Relaxed crystal structures

Sr3YbO4 (Pm-3m), relaxed in r2SCAN:
{"group": "Pm-3m", "cell": {"a": 5.076}, "sites": [["Yb", "1a", 0, 0, 0], ["Sr", "3c", 0, 0.5, 0.5], ["O", "1b", 0.5, 0.5, 0.5], ["O", "3d", 0.5, 0, 0]]}

SrCe2O4 (Pnma), relaxed in r2SCAN:
{"group": "Pnma", "cell": {"a": 10.23, "b": 3.592, "c": 12.316}, "sites": [["Sr", "4c", 0.746, 0.25, 0.6463], ["Ce", "4c", 0.4299, 0.25, 0.1155], ["Ce", "4c", 0.4078, 0.25, 0.6104], ["O", "4c", 0.2227, 0.25, 0.1922], ["O", "4c", 0.14, 0.25, 0.4872], ["O", "4c", 0.4954, 0.25, 0.7865], ["O", "4c", 0.4334, 0.25, 0.4165]]}

SrPu2O4 (Pnma), relaxed in r2SCAN:
{"group": "Pnma", "cell": {"a": 10.044, "b": 3.549, "c": 12.235}, "sites": [["Sr", "4c", 0.7428, 0.25, 0.6476], ["Pu", "4c", 0.431, 0.25, 0.1129], ["Pu", "4c", 0.4054, 0.25, 0.6098], ["O", "4c", 0.2277, 0.25, 0.1929], ["O", "4c", 0.1432, 0.25, 0.4894], ["O", "4c", 0.4938, 0.25, 0.7862], ["O", "4c", 0.4389, 0.25, 0.4162]]}

SrCe2O4 (Fd-3m), relaxed in r2SCAN:
{"group": "Fd-3m", "origin": 2, "cell": {"a": 10.194}, "sites": [["Sr", "8a", 0.125, 0.125, 0.125], ["Ce", "16d", 0.5, 0.5, 0.5], ["O", "32e", 0.2646, 0.2646, 0.2646]]}

SrCe2O4 (Cmcm), relaxed in r2SCAN:
{"group": "Cmcm", "cell": {"a": 3.51, "b": 11.71, "c": 11.356}, "sites": [["Sr", "4c", 0, 0.3866, 0.25], ["Ce", "8f", 0, 0.1317, 0.0738], ["O", "4c", 0, 0.034, 0.25], ["O", "8f", 0, 0.2326, 0.6107], ["O", "4b", 0, 0.5, 0]]}

Sr2Al3O6 (I-43m), relaxed in r2SCAN:
{"group": "I-43m", "cell": {"a": 9.328}, "sites": [["Sr", "8c", 0.1944, 0.1944, 0.1944], ["Al", "12d", 0.25, 0.5, 0], ["O", "24g", 0.1539, 0.1539, 0.4535]]}

SrCe2O4 (I-42d), relaxed in r2SCAN:
{"group": "I-42d", "cell": {"a": 7.513, "c": 7.396}, "sites": [["Sr", "4a", 0, 0, 0], ["Ce", "8d", 0.6286, 0.25, 0.125], ["O", "16e", 0.0682, 0.8213, 0.3173]]}

SrCe2O4 (Cc), relaxed in r2SCAN:
{"group": "Cc", "cell": {"a": 7.56, "b": 10.534, "c": 6.524, "beta": 126.33}, "sites": [["Sr", "4a", 0.9375, 0.1896, 0.375], ["Ce", "4a", 0.311, 0.0587, 0.1168], ["Ce", "4a", 0.7525, 0.8694, 0.2538], ["O", "4a", 0.0082, 0.0045, 0.128], ["O", "4a", 0.6146, 0.2541, 0.376], ["O", "4a", 0.8283, 0.6795, 0.494], ["O", "4a", 0.5648, 0.0599, -0.0022]]}

SrCe2O4 (R-3m), relaxed in r2SCAN:
{"group": "R-3m", "cell": {"a": 3.818, "c": 27.104}, "sites": [["Sr", "3a", 0, 0, 0], ["Ce", "6c", 0, 0, 0.2246], ["O", "6c", 0, 0, 0.134], ["O", "6c", 0, 0, 0.3859]]}

SrCe2O4 (P63/mmc), relaxed in r2SCAN:
{"group": "P6_3/mmc", "cell": {"a": 3.787, "c": 18.405}, "sites": [["Sr", "2c", "1/3", "2/3", 0.25], ["Ce", "4f", "1/3", "2/3", 0.5862], ["O", "4f", "1/3", "2/3", 0.4525], ["O", "4e", 0, 0, 0.3331]]}
